Relaxed structures: amorphous SiO2/HfO2 with an oxide layer of 50% Nb and 50% Pa

Each slab has the added oxide between SiO2 below and HfO2 above. Learned potentials melted, quenched and relaxed it. DFT then relaxed only its middle, for up to 12 steps.

A slab (Hf24Nb4O116Pa4Si24), relaxed in r2SCAN:
172
Lattice="10.5 0 0 0 10.5 0 0 0 30" pbc="T T F"
O 1.498 8.148 5.282
O 4.139 8.991 5.412
O 9.318 9.075 5.384
O 3.448 6.298 5.702
O 6.758 9.815 5.651
Si 2.994 7.885 5.885
Si 0.307 8.926 6.073
O 0.81 10.486 6.176
Si 5.265 9.789 6.338
Si 8.231 9.89 6.31
O 5.073 0.924 6.512
O 8.931 0.849 6.701
O 4.364 3.748 6.742
O 0.397 2.699 6.954
Si 3.603 5.219 6.963
Si 0.012 1.104 7.064
Si 4.455 2.186 7.349
O 2.082 4.79 7.393
O 2.952 1.601 7.548
O 2.825 8.132 7.493
O 10.45 8.149 7.491
O 5.263 8.869 7.715
O 8.076 9.159 7.743
Si 1.056 3.74 8.063
O 4.382 6.175 8.07
O 8.307 6.559 8.162
Si 9.045 8.014 8.321
Si 4.171 7.804 8.351
O 0.596 0.721 8.563
O 5.297 2.321 8.748
Si 2.056 1.378 8.881
O 6.665 4.502 8.863
O 10.365 4.466 8.869
O 1.828 2.941 9.268
Si 7.564 5.749 9.376
Si 6.179 3.222 9.753
O 3.923 8.126 9.858
O 9.294 8.318 9.905
O 2.654 0.54 10.102
O 6.564 6.8 10.124
O 7.33 2.211 10.266
Si 9.996 4.323 10.443
O 8.586 5.151 10.505
O 9.843 2.707 10.661
O 8.784 0.168 11.062
Si 8.615 1.78 11.142
O 5.431 3.808 11.078
Si 8.896 9.057 11.287
Si 3.541 7.806 11.378
O 0.512 4.972 11.514
Si 2.696 0.066 11.64
O 2.724 6.451 11.572
Si 6.428 7.214 11.692
O 2.543 8.982 11.823
O 7.547 8.374 11.918
O 4.99 7.837 12.102
O 4.167 0.49 12.18
O 10.052 8.789 12.41
O 6.483 5.819 12.545
O 2.033 3.145 12.566
Si 5.517 4.49 12.566
O 1.578 0.671 12.66
O 8.465 2.256 12.69
Nb 2.081 5.022 12.687
O 4.027 4.792 13.099
O 6.48 0.813 13.504
Si 1.859 1.951 13.621
O 6.237 3.434 13.595
Si 7.278 2.213 13.749
Nb 4.689 0.541 14.013
Si 9.999 8.573 14
O 3.305 1.777 14.387
O 1.376 5.338 14.36
O 8.889 7.439 14.371
O 4.094 9.313 14.377
O 0.666 2.19 14.68
O 0.877 8.213 14.845
O 9.773 9.969 14.85
O 7.824 2.02 15.261
O 7.363 9.199 15.657
O 6.471 5.721 15.841
O 5.296 0.367 16.011
O 3.407 5.892 15.957
Pa 7.958 7.135 16.219
O 2.276 10.471 16.214
Si 0.429 2.345 16.287
Nb 0.707 9.51 16.336
Pa 8.011 0.36 16.495
O 9.964 6.056 16.508
Pa 4.077 9.2 16.508
Pa 1.4 5.601 16.596
O 10.343 0.815 16.73
O 1.774 3.166 16.799
Nb 4.936 5.127 16.844
O 9.698 3.199 16.862
O 5.332 3.369 16.869
O 5.712 7.958 17.098
O 2.14 8.095 17.087
O 9.447 8.652 17.086
O 7.614 1.702 18.323
O 3.185 4.921 18.303
O 5.588 5.288 18.592
O 7.751 7.071 18.607
O 4.104 9.832 18.641
O 0.577 4.49 18.742
O 0.675 9.649 18.732
O 7.637 9.629 18.712
O 0.695 1.922 18.837
O 7.796 4.226 18.811
O 4.157 2.22 18.892
Hf 6.045 3.079 18.879
Hf 9.473 3.108 18.915
O 0.627 7.1 18.854
Hf 2.334 3.102 18.968
O 4.108 7.373 19.037
Hf 5.965 8.21 19.174
Hf 9.444 8.284 19.16
Hf 2.312 8.248 19.263
Hf 4.13 5.674 20.224
Hf 7.647 0.45 20.279
Hf 0.664 0.519 20.293
Hf 4.165 0.616 20.286
Hf 7.613 5.609 20.279
O 6.015 1.604 20.386
O 9.309 1.576 20.365
Hf 0.597 5.682 20.363
O 2.405 1.582 20.541
O 5.998 6.834 20.627
O 9.315 6.799 20.57
O 5.838 4.219 20.715
O 2.442 4.265 20.702
O 9.449 4.27 20.745
O 2.354 6.784 20.659
O 2.395 9.593 20.748
O 5.875 9.584 20.706
O 9.411 9.557 20.733
O 0.653 0.179 22.406
O 4.138 0.172 22.4
O 7.658 0.174 22.405
O 0.655 5.428 22.401
O 4.155 5.424 22.404
O 7.636 5.427 22.405
O 0.649 2.905 22.603
O 4.147 2.895 22.587
O 7.643 2.901 22.593
O 4.152 8.147 22.595
O 0.653 8.151 22.593
O 7.655 8.151 22.603
Hf 2.401 4.018 22.884
Hf 5.893 4.021 22.888
Hf 9.396 4.016 22.886
Hf 2.402 9.269 22.886
Hf 5.901 9.262 22.884
Hf 9.405 9.27 22.892
Hf 0.649 1.432 23.989
Hf 4.145 1.431 23.981
Hf 7.646 1.434 23.984
Hf 0.653 6.685 23.983
Hf 4.151 6.681 23.988
Hf 7.65 6.68 23.989
O 5.896 0.14 24.348
O 2.397 0.141 24.361
O 9.403 0.142 24.363
O 2.403 2.583 24.412
O 5.893 2.581 24.412
O 9.392 2.582 24.411
O 2.403 5.391 24.355
O 5.896 5.389 24.366
O 9.398 5.391 24.352
O 2.401 7.833 24.413
O 5.9 7.831 24.415
O 9.405 7.831 24.415

A slab (Hf24Nb4O116Pa4Si24), relaxed in r2SCAN:
172
Lattice="10.5 0 0 0 10.5 0 0 0 30" pbc="T T F"
O 9.98 6.447 5.36
O 8.835 9.25 5.381
O 1.002 4.284 5.706
O 8.344 1.584 5.787
Si 9.176 7.733 5.998
O 3.7 4.014 6.123
O 8.813 4.104 6.101
O 4.013 0.08 6.162
O 2.123 1.965 6.227
Si 10.143 5.045 6.2
O 7.734 7.048 6.191
O 5.351 8.254 6.154
Si 8.335 0.041 6.31
O 6.27 3.27 6.372
Si 2.203 3.553 6.532
Si 7.845 2.907 6.623
O 1.362 9.98 6.585
O 6.756 10.362 6.649
O 5.545 5.747 6.742
Si 2.582 0.539 6.814
Si 5.262 9.753 6.778
Si 5.084 4.227 6.94
Si 6.294 7.138 6.871
O 10.095 8.07 7.295
O 9.394 0.018 7.565
Si 0.196 9.522 7.651
O 10.331 5.324 7.803
O 1.98 3.914 8.12
O 7.871 2.614 8.238
O 2.798 0.661 8.413
O 6.611 7.559 8.419
O 4.989 9.603 8.365
O 4.756 4.007 8.509
Si 0.583 4.335 8.849
O 4.237 6.698 8.882
O 10.26 2.956 9.022
Si 5.202 8.076 9.098
O 0.914 9.46 9.099
Si 8.786 2.536 9.552
Si 4.542 5.219 9.585
Si 2.061 0.002 9.682
O 0.741 5.19 10.22
O 8.559 1.085 10.266
O 5.856 5.377 10.543
O 3.358 4.647 10.557
O 3.009 9.581 10.551
O 1.774 1.224 10.727
O 8.42 3.643 10.678
O 5.035 8.17 10.697
O 2.383 7.144 11.057
Si 3.509 8.274 11.306
Si 1.052 6.275 11.394
O 4.855 2.788 11.641
O 10.226 7.194 11.697
Si 7.997 0.739 11.77
O 6.375 0.745 11.896
Si 3.744 3.937 11.962
Si 6.081 5.426 12.169
O 8.51 9.786 12.23
Si 2.284 1.418 12.267
Si 8.382 3.537 12.3
O 2.498 3.023 12.544
O 6.907 6.774 12.527
O 3.785 0.728 12.684
Si 5.252 1.603 12.674
O 8.51 1.97 12.714
O 7.003 4.217 12.739
O 4.568 5.101 12.792
O 1.357 5.537 12.836
O 3.737 8.507 12.858
O 9.59 4.339 12.973
O 1.19 0.597 13.129
Pa 8.698 7.858 13.068
Si 0.175 5.131 13.885
O 5.525 2.128 14.169
Nb 3.828 9.685 14.317
O 9.878 6.478 14.404
O 5.723 9.944 14.369
O 9.99 8.993 14.701
O 2.052 8.687 14.79
Nb 0.83 10.339 14.885
O 7.712 7.881 15.017
O 2.793 0.496 15.125
O 0.566 4.255 15.167
O 10.253 1.226 15.437
O 7.896 3.341 15.764
O 4.346 8.546 15.94
Pa 6.463 9.273 16.184
Pa 6.025 2.499 16.28
Nb 9.529 7.525 16.395
O 7.483 0.662 16.503
Pa 9.854 3.057 16.531
O 8.543 6.065 16.724
O 0.914 6.941 16.742
Hf 2.448 8.32 16.749
O 4.878 0.631 16.843
O 4.845 4.12 16.753
O 1.049 9.831 16.87
O 8.502 8.906 17.217
O 0.692 2.264 17.987
O 8.734 2.3 18.228
O 10.004 4.616 18.288
O 3.049 7.009 18.284
O 3.114 9.594 18.34
O 6.678 4.383 18.449
O 6.339 6.894 18.37
O 6.232 9.623 18.413
O 2.821 4.539 18.498
Hf 4.786 5.303 18.451
Hf 1.385 0.412 18.649
Hf 8.029 0.376 18.604
O 3.116 1.623 18.593
O 6.228 1.708 18.555
O 9.878 7.231 18.632
Hf 1.218 5.723 18.759
Hf 8.196 5.705 18.794
Nb 4.661 0.436 18.872
O 9.929 10.428 18.962
Hf 9.965 2.908 19.837
Hf 2.85 3.099 19.99
O 4.744 4.054 20.029
Hf 3.035 8.195 20.029
Hf 6.36 8.153 19.989
Hf 6.633 3.076 20.053
Hf 9.879 8.611 20.086
O 1.319 9.366 20.094
O 8.017 9.404 20.137
O 1.07 4.182 20.214
O 8.378 4.195 20.253
O 4.679 9.456 20.253
O 1.187 1.621 20.439
O 1.357 6.839 20.415
O 4.666 6.841 20.423
O 4.716 1.557 20.483
O 8.156 1.581 20.451
O 8.063 6.883 20.456
O 2.933 2.758 22.103
O 6.438 2.763 22.105
O 9.935 2.76 22.099
O 2.948 8.012 22.11
O 6.444 8.014 22.115
O 9.94 8.009 22.112
O 2.939 0.236 22.3
O 6.44 0.239 22.306
O 9.94 0.235 22.294
O 2.939 5.489 22.297
O 6.439 5.49 22.305
O 9.94 5.488 22.298
Hf 1.189 1.354 22.584
Hf 4.689 1.354 22.591
Hf 8.191 1.355 22.587
Hf 1.19 6.605 22.592
Hf 4.691 6.606 22.597
Hf 8.191 6.608 22.598
Hf 2.936 4.019 23.684
Hf 6.438 4.019 23.689
Hf 9.937 4.018 23.682
Hf 2.941 9.27 23.692
Hf 6.441 9.272 23.696
Hf 9.942 9.272 23.69
O 1.186 2.729 24.053
O 4.687 2.729 24.058
O 8.188 2.73 24.056
O 1.188 5.168 24.113
O 4.685 5.168 24.12
O 8.19 5.169 24.117
O 1.193 7.98 24.061
O 4.691 7.982 24.066
O 8.191 7.981 24.069
O 1.188 10.422 24.115
O 4.688 10.422 24.12
O 8.195 10.423 24.117

A slab (Hf24Nb4O116Pa4Si24), relaxed in r2SCAN:
172
Lattice="10.5 0 0 0 10.5 0 0 0 30" pbc="T T F"
O 6.786 10.088 5.34
O 9.535 0.22 5.546
O 4.285 0.281 5.534
O 1.712 0.873 5.469
O 4.627 8.132 5.6
O 4.343 5.45 5.847
O 7.779 2.079 5.9
O 3.583 2.873 5.892
O 2.183 6.984 5.915
Si 5.308 9.598 5.951
Si 8.001 0.454 6.078
Si 3.167 1.306 6.101
O 9.868 6.897 6.225
Si 0.483 0.132 6.28
Si 3.774 6.914 6.311
O 8.024 4.979 6.491
O 0.832 9.074 6.554
Si 4.42 4.039 6.675
Si 0.841 7.464 6.703
Si 7.532 3.424 6.824
O 5.934 3.531 6.882
Si 8.569 6.41 7.114
O 7.524 7.674 7.356
O 5.565 9.463 7.548
O 7.997 10.326 7.607
O 0.487 0.898 7.727
O 3.092 1.121 7.706
O 3.866 6.94 7.956
Si 7.041 9.083 8.11
O 8.294 2.97 8.175
O 3.903 4.361 8.189
O 1.005 6.893 8.227
O 9.058 6.115 8.624
Si 1.804 0.98 8.672
Si 3.947 5.738 9.062
Si 10.355 6.745 9.368
O 1.643 10.118 9.568
Si 8.163 2.563 9.734
O 5.408 6.056 9.728
O 6.86 9.161 9.698
O 2.001 2.15 9.805
O 10.1 8.27 9.829
O 7.317 1.214 10.09
O 2.844 5.814 10.19
O 7.415 3.845 10.393
O 9.587 2.363 10.481
O 0.31 5.783 10.591
Si 0.594 9.339 10.576
Si 6.633 10.395 10.729
O 5.105 0.292 11.111
Si 5.628 6.576 11.239
O 9.987 10.367 11.176
Si 1.73 5.534 11.337
Si 2.096 2.434 11.393
O 7.09 7.205 11.579
Si 9.921 1.364 11.745
O 2.04 3.991 11.726
O 4.459 7.539 11.726
O 1.441 8.583 11.679
Si 7.054 4.126 11.92
O 5.681 5.085 12.01
O 3.564 2.102 12.132
O 7.182 9.8 12.142
O 0.936 1.716 12.236
Si 4.314 0.621 12.497
O 6.307 2.837 12.576
O 1.998 6.283 12.709
O 8.231 4.718 12.806
Si 7.266 8.297 12.784
O 8.847 1.538 12.926
Hf 2.952 8.045 12.886
O 3.233 10.049 12.882
Hf 4.54 3.785 13.465
O 8.697 8.259 13.58
O 5.171 0.885 13.855
O 6.112 7.932 13.871
O 4.405 5.621 14.178
O 0.302 4.294 14.316
Pa 7.257 1.637 14.388
Hf 8.862 4.881 14.693
O 3.143 3.248 14.87
O 5.746 3.319 14.937
O 3.574 8.13 14.887
O 7.362 10.094 14.906
Si 8.667 9.147 14.971
O 8.424 3.127 15.316
O 7.151 5.889 15.252
Nb 5.51 6.714 15.302
O 9.914 10.111 15.269
Nb 1.415 3.579 15.576
O 2.26 10.356 16.039
Pa 4.138 9.769 16.136
O 9.866 5.826 16.248
O 8.525 8.102 16.188
O 0.71 2.062 16.317
O 5.484 8.165 16.622
O 6.739 1.434 16.684
O 5.01 5.252 16.773
Hf 0.433 0.147 16.885
O 4.197 1.402 16.858
Pa 4.806 3.28 16.905
O 1.81 4.614 17.036
O 0.848 8.476 17.062
Nb 9.871 7.321 17.308
O 9.156 0.998 18.059
O 6.976 3.315 18.327
Nb 7.354 1.339 18.424
O 9.121 8.96 18.516
O 3.678 9.57 18.471
O 3.493 3.487 18.724
O 8.648 6.478 18.748
O 0.732 6.695 18.731
O 6.502 10.089 18.705
O 3.243 6.691 18.906
O 1.044 10.33 18.886
O 6.104 6.606 18.975
Hf 2.075 5.026 19.057
Hf 1.993 8.419 19.099
Hf 7.219 8.273 19.177
Hf 7.222 4.974 19.344
O 5.634 1.6 19.774
Pa 9.813 10.143 20.229
Hf 4.609 10.207 20.183
O 0.572 4.796 20.307
Hf 4.593 6.656 20.41
Hf 4.375 3.015 20.471
O 5.663 4.698 20.512
Hf 9.975 6.391 20.461
O 5.684 8.478 20.546
O 8.337 1.037 20.558
O 0.506 8.354 20.565
O 3.198 4.922 20.849
O 3.183 8.448 20.805
O 8.368 8.352 20.844
O 3.331 1.283 20.859
O 8.416 5.059 20.871
O 4.37 3.117 22.511
O 9.621 3.113 22.507
O 4.371 6.616 22.509
O 9.62 6.612 22.508
O 4.37 10.114 22.51
O 9.62 10.112 22.508
O 1.842 3.113 22.706
O 7.093 3.112 22.705
O 1.843 6.615 22.705
O 7.091 6.613 22.703
O 1.842 10.115 22.705
O 7.091 10.113 22.703
Hf 2.955 1.364 22.994
Hf 8.205 1.363 22.99
Hf 2.955 4.866 22.994
Hf 8.206 4.863 22.99
Hf 2.956 8.365 22.993
Hf 8.205 8.364 22.99
Hf 0.368 3.112 24.094
Hf 5.62 3.113 24.095
Hf 0.367 6.612 24.093
Hf 5.619 6.612 24.094
Hf 0.369 10.112 24.094
Hf 5.619 10.112 24.095
O 1.513 1.362 24.518
O 4.321 1.366 24.468
O 6.763 1.363 24.516
O 9.57 1.366 24.465
O 1.512 4.863 24.516
O 4.321 4.87 24.47
O 6.763 4.862 24.516
O 9.571 4.865 24.466
O 1.513 8.363 24.517
O 4.322 8.366 24.469
O 6.764 8.362 24.514
O 9.571 8.364 24.465

A slab (Hf24Nb4O116Pa4Si24), relaxed in r2SCAN:
172
Lattice="10.5 0 0 0 10.5 0 0 0 29" pbc="T T F"
O 10.209 9.089 5.021
O 7.659 10.104 5.011
O 9.969 1.146 5.109
O 5.818 1.536 5.126
O 5.078 9.391 5.086
O 4.571 6.675 5.202
O 2.568 8.235 5.221
O 1.618 2.688 5.372
Si 9.177 10.267 5.542
Si 6.171 0 5.587
O 4.926 4.071 5.573
O 2.42 5.132 5.613
Si 4.148 8.184 5.676
Si 1.2 8.951 5.735
O 1.77 10.483 5.747
O 7.561 3.459 5.761
Si 0.911 1.338 5.878
Si 6.017 2.934 5.965
Si 4.015 5.354 5.99
Si 1.333 4.062 6.206
O 10.188 4.301 6.213
Si 8.727 3.839 6.85
O 0.701 8.116 7.04
O 6.209 0.022 7.217
O 9.097 10.41 7.182
O 4.386 8.223 7.298
O 0.667 1.459 7.477
O 5.759 2.565 7.536
O 4.184 5.686 7.599
O 1.819 3.884 7.728
O 8.077 5.046 7.711
O 8.884 2.545 7.823
Si 9.695 1.157 8.068
Si 5.887 1.155 8.327
Si 4.749 7.035 8.359
O 6.361 6.863 8.569
Si 0.97 7.788 8.574
O 4.362 0.474 8.784
O 1.534 6.299 8.84
O 2.091 9.117 8.927
Si 7.386 5.709 9.029
Si 1.454 4.679 9.08
O 10.199 8.186 9.441
O 6.974 0.952 9.504
Si 3.036 10.354 9.549
O 9.879 0.761 9.598
O 10.449 4.361 9.625
O 4.21 7.317 9.828
O 2.214 1.227 10.034
O 6.663 4.588 9.982
O 8.405 6.489 10.013
O 2.495 4.026 10.126
Si 9.055 7.872 10.534
O 7.962 9.082 10.578
O 4.441 2.252 10.738
Si 2.842 2.576 10.756
Si 7.362 0.083 10.852
O 3.531 9.624 10.968
Si 10.004 1.072 11.179
Si 10.129 4.088 11.213
Si 3.756 8.028 11.198
O 0.085 2.549 11.498
O 8.599 4.168 11.643
Si 7.008 4.344 11.563
O 2.406 7.195 11.566
O 8.473 0.932 11.681
O 6.04 0.048 11.763
O 0.43 0.002 11.931
O 9.787 7.589 11.956
O 0.509 5.124 12.054
O 6.295 3.099 12.289
O 2.687 2.736 12.378
O 6.554 5.671 12.409
O 4.814 7.832 12.411
Pa 4.897 1.585 12.672
Nb 0.953 6.917 12.71
Si 0.998 10.206 13.431
O 1.291 8.635 13.516
Nb 6.021 6.989 13.629
O 2.284 0.651 13.752
O 7.769 7.553 14.099
O 1.406 6.12 14.324
O 5.954 0.851 14.384
O 10.353 0.049 14.53
Pa 1.899 2.705 14.602
O 4.092 2.833 14.613
O 10.438 3.238 14.787
O 7.164 3.675 14.973
O 5.289 5.928 14.963
O 5.56 8.5 15.061
O 9.323 5.694 15.372
Nb 8.529 7.552 15.879
Nb 5.688 10.262 15.923
Hf 8.86 3.758 16.012
O 3.955 0.172 16.241
Pa 5.559 3.405 16.201
O 2.111 4.242 16.195
Hf 0.738 5.9 16.2
O 1.425 1.262 16.31
O 8.392 9.446 16.254
O 10.4 7.741 16.427
Hf 10.141 0.072 16.463
O 3.197 7.73 16.47
Hf 5.062 7.205 16.687
O 9.121 1.791 16.774
O 6.367 1.23 17.013
O 7.264 6.831 16.98
O 4.016 2.615 17.527
O 7.262 3.536 17.483
O 4.813 5.221 17.54
O 5.845 9.069 17.543
O 9.876 4.821 17.617
Hf 2.784 0.922 17.756
O 1.055 9.655 17.896
O 1.781 6.109 18.038
Hf 2.781 4.297 18.263
Hf 2.479 8.066 18.298
Hf 7.749 1.664 18.456
O 1.79 2.533 18.571
O 4.34 7.434 18.837
O 9.387 0.443 18.898
O 3.579 9.924 18.916
O 9.405 7.418 19.44
O 8.883 3.059 19.455
Hf 5.466 9.326 19.526
Pa 9.283 5.383 19.622
Hf 0.186 2.255 19.713
Hf 5.345 5.784 19.658
Hf 10.438 9.305 19.694
O 6.629 0.499 19.815
O 3.785 4.615 19.895
O 7.022 4.766 19.986
O 0.689 4.247 20.072
O 1.447 8.014 20.075
O 1.134 0.533 20.19
O 6.431 7.656 20.163
O 0.023 2.442 21.757
O 5.274 2.444 21.761
O 0.028 5.945 21.759
O 5.277 5.942 21.76
O 0.026 9.446 21.76
O 5.277 9.445 21.761
O 2.552 2.444 21.959
O 7.802 2.443 21.956
O 2.555 5.942 21.957
O 7.805 5.943 21.954
O 2.554 9.444 21.957
O 7.803 9.443 21.964
Hf 1.441 0.692 22.242
Hf 6.691 0.693 22.246
Hf 1.441 4.193 22.244
Hf 6.69 4.193 22.243
Hf 1.443 7.693 22.243
Hf 6.692 7.693 22.245
Hf 4.026 2.443 23.348
Hf 9.278 2.442 23.344
Hf 4.029 5.941 23.347
Hf 9.277 5.942 23.345
Hf 4.028 9.443 23.346
Hf 9.281 9.442 23.348
O 0.076 0.694 23.717
O 5.324 0.695 23.719
O 0.073 4.192 23.714
O 5.324 4.192 23.717
O 0.075 7.694 23.716
O 5.325 7.691 23.718
O 2.883 0.693 23.77
O 8.135 0.695 23.772
O 2.882 4.194 23.772
O 8.133 4.193 23.767
O 2.884 7.694 23.769
O 8.134 7.69 23.771

A slab (Hf24Nb4O116Pa4Si24), relaxed in r2SCAN:
172
Lattice="10.5 0 0 0 10.5 0 0 0 30" pbc="T T F"
O 7.376 3.233 5.064
O 6.539 0.26 5.472
Si 7.037 1.801 5.849
O 9.09 5.178 5.964
O 6.461 5.6 6.018
Si 7.638 4.477 6.105
O 8.537 1.467 6.377
O 10.352 9.984 6.433
O 4.227 7.091 6.478
O 6.605 8.215 6.536
O 5.668 2.308 6.589
O 0.634 2.072 6.657
O 10.481 7.232 6.692
Si 6.073 9.755 6.688
Si 5.798 6.813 6.847
O 4.453 9.65 6.825
Si 9.944 0.983 6.963
O 2.06 8.692 6.959
O 3.15 3.108 7.054
O 0.946 4.693 7.066
Si 10.15 5.696 7.089
Si 0.469 8.68 7.209
Si 3.575 8.362 7.295
Si 1.544 3.213 7.395
O 7.687 3.846 7.603
Si 4.573 2.698 7.714
O 6.627 10.364 8.104
O 5.784 6.479 8.454
O 9.738 0.863 8.564
O 5.279 3.87 8.629
O 9.519 5.755 8.582
O 4.537 1.378 8.67
O 0.088 8.867 8.791
O 3.736 7.984 8.884
O 1.504 2.949 8.982
Si 6.876 3.673 8.987
Si 5.978 0.838 9.236
O 6.968 2.131 9.477
Si 10.195 10.225 9.591
Si 4.814 7.06 9.704
O 7.553 4.709 10.043
Si 8.876 5.685 10.039
O 1.002 0.431 10.236
Si 1.45 1.997 10.311
O 8.565 7.191 10.456
O 8.934 9.849 10.521
O 5.922 0.076 10.625
O 5.804 7.83 10.728
O 3.899 6.13 10.753
O 2.92 1.939 10.954
O 9.912 5.135 11.158
O 0.392 2.693 11.321
Si 8.803 8.488 11.396
Si 10.314 3.929 12.149
O 1.632 6.754 12.144
Si 6.1 0.562 12.154
Si 3.256 6.625 12.204
O 10.229 8.486 12.156
Si 5.88 8.175 12.344
O 7.585 8.439 12.43
O 7.561 1.131 12.477
O 5.08 1.745 12.461
Si 3.47 1.842 12.469
O 3.976 8.071 12.488
O 8.86 3.517 12.83
O 5.603 9.733 12.949
O 3.247 3.305 13.088
Si 0.571 7.529 13.142
O 2.826 0.636 13.331
O 0.782 4.361 13.358
O 5.945 6.946 13.432
Si 8.461 2.024 13.466
O 3.513 5.812 13.617
O 9.804 1.197 13.779
O 9.864 6.639 13.893
Pa 7.935 5.755 14.205
O 1.481 8.335 14.217
Nb 2.341 4.125 14.501
O 6.319 4.725 14.458
Pa 3.511 9.365 14.469
O 7.668 2.461 14.799
Hf 4.953 6.176 15.209
O 1.997 2.552 15.283
Pa 0.437 0.837 15.571
O 5.001 9.555 15.569
O 3.98 4.439 15.724
O 6.894 6.952 15.686
O 10.114 3.004 15.927
O 3.396 7.322 15.979
O 1.441 5.125 16.137
O 10.198 9.487 16.098
O 2.372 10.322 16.096
O 8.307 4.937 16.271
Nb 8.285 2.72 16.622
O 8.77 0.907 16.69
Pa 1.579 7.03 17.132
Hf 4.829 3.579 17.349
O 9.254 7.389 17.289
O 6.583 2.807 17.364
Hf 8.628 9.433 17.415
O 3.749 1.995 17.539
Nb 7.69 6.362 17.531
O 1.028 1.516 17.597
Hf 0.583 3.635 17.629
O 5.549 5.676 17.615
Hf 2.78 0.381 17.998
O 6.987 8.244 18.043
O 1.743 8.838 18.243
O 9.209 3.319 18.332
O 0.506 5.582 18.389
O 7.368 0.111 18.704
O 2.956 6.258 18.701
O 4.469 10.074 18.928
O 7.961 5.464 19.098
O 9.622 9.675 19.066
O 4.659 3.839 19.313
O 1.505 3.474 19.51
Nb 6.024 9.314 19.465
Hf 4.686 5.886 19.673
O 1.944 0.398 19.932
O 5.487 7.632 20.107
Hf 0.774 9.216 20.08
Hf 1.401 5.525 20.265
Hf 8.462 0.656 20.396
O 7.104 2.246 20.534
Hf 8.447 3.957 20.467
O 0.894 7.369 20.48
O 9.725 2.277 20.635
Hf 1.409 2.085 20.938
Hf 5.219 2.905 20.954
O 6.429 4.712 21.092
O 10.122 4.932 21.123
O 3.279 5.311 21.11
O 6.757 10.122 21.076
O 3.375 2.146 21.193
O 10.195 10.429 21.272
O 1.421 3.67 22.792
O 4.915 3.671 22.791
O 8.418 3.675 22.786
O 1.416 8.921 22.789
O 4.924 8.922 22.787
O 8.414 8.923 22.789
O 1.417 0.946 22.989
O 4.92 0.946 22.982
O 8.418 0.951 22.973
O 1.421 6.196 22.984
O 4.918 6.198 22.98
O 8.418 6.198 22.982
Hf 3.169 5.081 23.276
Hf 6.667 5.083 23.271
Hf 10.168 5.084 23.272
Hf 3.167 10.333 23.272
Hf 6.67 10.331 23.271
Hf 10.165 10.333 23.273
Hf 1.418 2.419 24.376
Hf 4.92 2.416 24.373
Hf 8.418 2.417 24.368
Hf 1.418 7.667 24.372
Hf 4.92 7.667 24.372
Hf 8.417 7.668 24.373
O 6.666 3.708 24.742
O 10.166 3.711 24.743
O 3.168 8.96 24.741
O 6.667 8.959 24.747
O 10.163 8.96 24.744
O 3.17 1.268 24.799
O 6.672 1.266 24.796
O 10.163 1.269 24.799
O 3.167 3.709 24.75
O 3.17 6.519 24.8
O 6.667 6.517 24.799
O 10.168 6.519 24.798
